Relaxed structures: Pbcn Mo2C(010) on Fm-3m Na2S(111)

3 cells of Mo2C(010) on 4 of Na2S(111), with [100] along [10-1]; the film is strained by +1.5% and −3.0% in the plane and +1.0% along its normal. The learned potential PET-MAD placed the film on the substrate, for up to three pairs of terminations. DFT then relaxed up to 6 Å on each side of the interface, with the rest of the substrate held and the rest of the film rigid, and the same atoms of each slab alone.

The interface (24 C, 48 Mo, 40 Na and 20 S atoms), relaxed in r2SCAN+rVV10:
132
Lattice="4.5791 0 0 0 15.8626 0 0 0 43.2" pbc="T T F"
Na 2.295 1.322 6.88
Na 0.005 5.288 6.88
Na 2.295 9.253 6.88
Na 0.005 13.219 6.88
S 0.008 2.645 7.733
S 2.297 6.611 7.733
S 0.008 10.577 7.733
S 2.297 14.542 7.733
Na 0.011 0.006 8.71
Na 2.301 3.972 8.71
Na 0.011 7.937 8.71
Na 2.301 11.903 8.71
Na 4.573 2.64 10.562
Na 2.284 6.606 10.562
Na 4.573 10.572 10.562
Na 2.284 14.537 10.562
S 0 0 11.493
S 2.29 3.966 11.493
S 0 7.931 11.493
S 2.29 11.897 11.493
Na 2.29 1.322 12.428
Na 0 5.287 12.428
Na 2.29 9.253 12.428
Na 0 13.219 12.428
Na 0 0 14.297
Na 2.29 3.966 14.297
Na 0 7.931 14.297
Na 2.29 11.897 14.297
S 2.29 1.322 15.232
S 0 5.287 15.232
S 2.29 9.253 15.232
S 0 13.219 15.232
Na 0 2.644 16.167
Na 2.29 6.609 16.167
Na 0 10.575 16.167
Na 2.29 14.541 16.167
Na 2.29 1.322 18.036
Na 0 5.287 18.036
Na 2.29 9.253 18.036
Na 0 13.219 18.036
S 2.266 6.64 18.84
S 4.574 2.574 18.856
S 0.036 10.626 19.006
S 2.315 14.537 19.239
Na 2.283 3.954 19.632
Na 0.037 0.017 19.864
Na 4.515 8.03 19.96
Na 2.357 11.742 20.167
Na 2.143 6.411 21.471
Na 4.522 2.672 21.597
Na 2.396 15.348 22.037
S 2.227 3.965 22.262
S 4.401 7.378 22.66
S 0.051 0.365 23.242
Na 0.152 9.932 23.326
Na 0.409 13.37 23.274
Na 4.464 4.785 23.553
S 2.731 11.619 23.736
Na 2.084 2.02 23.836
Na 2.118 7.754 23.848
C 0.796 3.289 25.54
C 0.8 8.723 25.561
C 0.737 13.842 25.599
Mo 4.218 1.632 25.791
Mo 2.025 4.896 25.828
Mo 4.226 7.046 25.777
Mo 1.99 10.319 25.822
Mo 1.942 15.433 25.847
Mo 4.069 12.274 25.862
Mo 4.15 4.211 27.036
C 0.8 5.966 27.049
Mo 2.05 7.7 27.036
C 0.787 0.653 27.104
Mo 2.043 2.375 27.052
Mo 4.139 9.536 27.083
C 0.754 11.26 27.117
Mo 4.114 14.782 27.122
Mo 1.952 12.988 27.156
C 3.087 3.308 28.638
Mo 4.278 1.539 28.711
Mo 1.881 5.075 28.681
Mo 4.286 6.824 28.686
C 3.073 8.594 28.651
Mo 1.864 10.357 28.725
Mo 4.26 12.12 28.746
C 3.066 13.883 28.703
Mo 1.877 15.654 28.722
C 3.072 0.673 30.174
Mo 1.914 2.423 30.162
Mo 4.245 4.199 30.157
C 3.08 5.948 30.157
Mo 1.911 7.693 30.161
Mo 4.236 9.481 30.175
C 3.069 11.227 30.185
Mo 1.901 12.974 30.191
Mo 4.242 14.789 30.183
Mo 4.195 1.564 31.735
C 0.785 3.305 31.723
Mo 1.956 5.046 31.734
Mo 4.195 6.852 31.735
C 0.785 8.593 31.723
Mo 1.956 10.333 31.734
Mo 4.195 12.139 31.735
C 0.785 13.881 31.723
Mo 1.956 15.621 31.734
C 0.785 0.66 33.206
Mo 1.958 2.425 33.21
Mo 4.191 4.181 33.21
C 0.785 5.947 33.206
Mo 1.958 7.713 33.21
Mo 4.191 9.468 33.21
C 0.785 11.235 33.206
Mo 1.958 13 33.21
Mo 4.191 14.756 33.21
Mo 4.299 1.569 34.795
C 3.072 3.302 34.823
Mo 1.846 5.037 34.797
Mo 4.299 6.857 34.795
C 3.072 8.59 34.823
Mo 1.846 10.325 34.797
Mo 4.299 12.144 34.795
C 3.072 13.877 34.823
Mo 1.846 15.612 34.797
Mo 1.858 2.228 36.037
Mo 4.286 4.375 36.038
Mo 1.858 7.515 36.037
Mo 4.286 9.662 36.038
Mo 1.858 12.803 36.037
Mo 4.286 14.95 36.038
C 3.078 0.661 36.37
C 3.078 5.948 36.37
C 3.078 11.236 36.37

The strained slab of Pbcn Mo2C(010) alone (24 C and 48 Mo atoms), relaxed in r2SCAN+rVV10:
72
Lattice="4.5791 0 0 0 15.8626 0 0 0 24" pbc="T T F"
C 0.788 3.309 6.616
C 0.788 8.597 6.616
C 0.788 13.884 6.616
Mo 4.138 1.73 6.912
Mo 2.018 4.888 6.912
Mo 4.138 7.017 6.912
Mo 2.017 10.176 6.912
Mo 4.138 12.305 6.912
Mo 2.018 15.463 6.912
C 0.788 0.665 8.116
Mo 2.016 2.394 8.129
Mo 4.139 4.223 8.129
C 0.788 5.953 8.116
Mo 2.016 7.682 8.129
Mo 4.139 9.511 8.129
C 0.788 11.24 8.116
Mo 2.016 12.97 8.129
Mo 4.139 14.798 8.129
C 3.078 3.309 9.712
C 3.078 8.597 9.712
C 3.078 13.884 9.712
Mo 4.283 1.533 9.753
Mo 1.872 5.086 9.754
Mo 4.283 6.82 9.753
Mo 1.872 10.373 9.754
Mo 4.283 12.108 9.753
Mo 1.872 15.661 9.754
C 3.078 0.666 11.218
Mo 1.913 2.416 11.222
Mo 4.243 4.203 11.222
C 3.078 5.953 11.218
Mo 1.913 7.704 11.222
Mo 4.243 9.491 11.222
C 3.078 11.241 11.218
Mo 1.913 12.991 11.222
Mo 4.243 14.778 11.222
Mo 4.198 1.568 12.781
C 0.787 3.31 12.77
Mo 1.959 5.05 12.781
Mo 4.198 6.856 12.781
C 0.787 8.597 12.77
Mo 1.959 10.337 12.781
Mo 4.198 12.143 12.781
C 0.787 13.885 12.77
Mo 1.959 15.625 12.781
C 0.788 0.664 14.253
Mo 1.961 2.429 14.257
Mo 4.194 4.185 14.257
C 0.788 5.951 14.253
Mo 1.961 7.717 14.257
Mo 4.194 9.473 14.257
C 0.788 11.239 14.253
Mo 1.961 13.004 14.257
Mo 4.194 14.76 14.257
Mo 4.301 1.573 15.842
Mo 1.849 5.041 15.844
Mo 4.301 6.861 15.842
Mo 1.849 10.329 15.844
Mo 4.301 12.149 15.842
Mo 1.849 15.616 15.844
C 3.075 3.306 15.87
C 3.075 8.594 15.87
C 3.075 13.881 15.87
Mo 1.861 2.232 17.084
Mo 4.288 4.379 17.085
Mo 1.861 7.519 17.084
Mo 4.288 9.666 17.085
Mo 1.861 12.807 17.084
Mo 4.288 14.954 17.085
C 3.081 0.665 17.417
C 3.081 5.952 17.417
C 3.081 11.24 17.417

The interface (24 C, 48 Mo, 40 Na and 20 S atoms), relaxed in r2SCAN+rVV10:
132
Lattice="4.5791 0 0 0 15.8626 0 0 0 43.2" pbc="T T F"
Na 2.295 1.322 6.921
Na 0.005 5.288 6.921
Na 2.295 9.253 6.921
Na 0.005 13.219 6.921
S 0.008 2.645 7.774
S 2.297 6.611 7.774
S 0.008 10.577 7.774
S 2.297 14.542 7.774
Na 0.011 0.006 8.751
Na 2.301 3.972 8.751
Na 0.011 7.937 8.751
Na 2.301 11.903 8.751
Na 4.573 2.64 10.604
Na 2.284 6.606 10.604
Na 4.573 10.572 10.604
Na 2.284 14.537 10.604
S 0 0 11.535
S 2.29 3.966 11.535
S 0 7.931 11.535
S 2.29 11.897 11.535
Na 2.29 1.322 12.47
Na 0 5.287 12.47
Na 2.29 9.253 12.47
Na 0 13.219 12.47
Na 0 0 14.339
Na 2.29 3.966 14.339
Na 0 7.931 14.339
Na 2.29 11.897 14.339
S 2.29 1.322 15.274
S 0 5.287 15.274
S 2.29 9.253 15.274
S 0 13.219 15.274
Na 0 2.644 16.209
Na 2.29 6.609 16.209
Na 0 10.575 16.209
Na 2.29 14.541 16.209
Na 2.29 1.322 18.078
Na 0 5.287 18.078
Na 2.29 9.253 18.078
Na 0 13.219 18.078
S 0.01 2.553 18.847
S 2.327 6.659 18.898
S 4.545 10.625 19.119
S 2.234 14.547 19.268
Na 2.301 3.971 19.516
Na 4.504 15.851 19.822
Na 0.085 7.981 20.001
Na 2.229 11.811 20.238
Na 0.088 2.619 21.557
Na 2.49 6.454 21.622
S 2.413 3.914 22.061
Na 2.062 15.566 22.175
S 0.226 7.472 22.761
Na 4.527 10.137 22.834
Na 4.133 13.453 23.208
Na 0.272 4.819 23.349
S 4.345 0.437 23.377
S 2.034 11.629 23.6
Na 2.45 8.283 23.929
Na 2.565 2.412 24.015
C 4.164 3.461 25.518
C 4.121 8.926 25.537
Mo 0.356 7.007 25.594
Mo 3.214 10.697 25.642
C 4.138 13.911 25.569
Mo 0.421 1.618 25.71
Mo 3.139 5.261 25.749
Mo 0.626 12.22 25.669
Mo 3.14 15.674 25.688
C 1.821 0.789 27.035
C 1.711 6.138 27.001
Mo 2.997 7.839 27.125
C 1.869 11.383 27.107
Mo 2.99 2.509 27.166
Mo 0.614 4.36 27.18
Mo 0.677 9.642 27.191
Mo 0.654 14.919 27.183
Mo 3.036 13.154 27.264
Mo 0.65 1.701 28.616
C 1.826 3.455 28.641
Mo 2.991 5.204 28.578
Mo 0.646 7.013 28.599
Mo 3.031 10.475 28.612
Mo 0.658 12.281 28.628
Mo 2.993 15.784 28.628
C 1.854 8.735 28.655
C 1.817 14.034 28.69
C 4.116 0.821 30.192
Mo 2.946 2.558 30.179
Mo 0.688 4.357 30.17
C 4.11 6.093 30.171
Mo 2.953 7.831 30.188
Mo 0.714 9.641 30.186
C 4.124 11.38 30.193
Mo 2.952 13.122 30.204
Mo 0.7 14.942 30.189
Mo 0.705 1.718 31.677
C 4.117 3.456 31.683
Mo 2.949 5.195 31.676
Mo 0.705 7.005 31.677
C 4.117 8.744 31.683
Mo 2.949 10.483 31.676
Mo 0.705 12.293 31.677
C 4.117 14.031 31.683
Mo 2.949 15.77 31.676
C 1.827 0.811 33.211
Mo 2.988 2.548 33.228
Mo 0.663 4.364 33.23
C 1.827 6.099 33.211
Mo 2.988 7.836 33.228
Mo 0.663 9.651 33.23
C 1.827 11.386 33.211
Mo 2.988 13.123 33.228
Mo 0.663 14.938 33.23
Mo 0.656 1.716 34.715
Mo 3 5.189 34.71
Mo 0.656 7.004 34.715
Mo 3 10.476 34.71
Mo 0.656 12.291 34.715
Mo 3 15.764 34.71
C 1.826 3.454 34.759
C 1.826 8.742 34.759
C 1.826 14.029 34.759
Mo 3.155 2.542 36.097
Mo 0.489 4.364 36.096
Mo 3.155 7.829 36.097
Mo 0.489 9.652 36.096
Mo 3.155 13.117 36.097
Mo 0.489 14.939 36.096
C 4.114 0.811 36.341
C 4.114 6.099 36.341
C 4.114 11.386 36.341

The strained slab of Pbcn Mo2C(010) alone (24 C and 48 Mo atoms), relaxed in r2SCAN+rVV10:
72
Lattice="4.5791 0 0 0 15.8626 0 0 0 24" pbc="T T F"
C 4.117 3.452 6.589
C 4.117 8.739 6.589
C 4.117 14.027 6.589
Mo 0.441 1.685 6.77
Mo 3.216 5.218 6.77
Mo 0.441 6.973 6.77
Mo 3.216 10.506 6.77
Mo 0.441 12.26 6.77
Mo 3.216 15.794 6.77
C 1.828 0.808 8.105
C 1.828 6.095 8.105
C 1.828 11.383 8.105
Mo 3.028 2.519 8.262
Mo 0.628 4.384 8.262
Mo 3.028 7.807 8.262
Mo 0.628 9.672 8.262
Mo 3.028 13.094 8.262
Mo 0.628 14.959 8.262
Mo 0.647 1.719 9.674
C 1.828 3.452 9.711
Mo 3.009 5.184 9.674
Mo 0.647 7.006 9.674
C 1.828 8.739 9.711
Mo 3.009 10.472 9.674
Mo 0.647 12.294 9.674
C 1.828 14.027 9.711
Mo 3.009 15.759 9.674
C 4.118 0.808 11.248
C 4.118 6.095 11.248
C 4.118 11.383 11.248
Mo 2.952 2.55 11.253
Mo 0.704 4.353 11.253
Mo 2.952 7.838 11.253
Mo 0.704 9.64 11.254
Mo 2.952 13.125 11.253
Mo 0.704 14.928 11.253
Mo 0.706 1.713 12.744
Mo 2.95 5.191 12.743
Mo 0.706 7 12.744
Mo 2.95 10.478 12.743
Mo 0.706 12.288 12.744
Mo 2.95 15.766 12.743
C 4.117 3.452 12.75
C 4.117 8.739 12.75
C 4.117 14.027 12.75
C 1.827 0.807 14.278
Mo 2.989 2.543 14.295
Mo 0.664 4.359 14.297
C 1.827 6.094 14.278
Mo 2.989 7.831 14.295
Mo 0.664 9.646 14.297
C 1.827 11.382 14.278
Mo 2.989 13.118 14.295
Mo 0.664 14.934 14.297
Mo 0.657 1.712 15.782
C 1.827 3.45 15.826
Mo 3.001 5.184 15.777
Mo 0.657 6.999 15.782
C 1.827 8.737 15.826
Mo 3.001 10.471 15.777
Mo 0.657 12.287 15.782
C 1.827 14.025 15.826
Mo 3.001 15.759 15.777
Mo 3.156 2.537 17.164
Mo 0.49 4.36 17.163
Mo 3.156 7.824 17.164
Mo 0.49 9.647 17.163
Mo 3.156 13.112 17.164
Mo 0.49 14.935 17.163
C 4.115 0.806 17.408
C 4.115 6.094 17.408
C 4.115 11.382 17.408
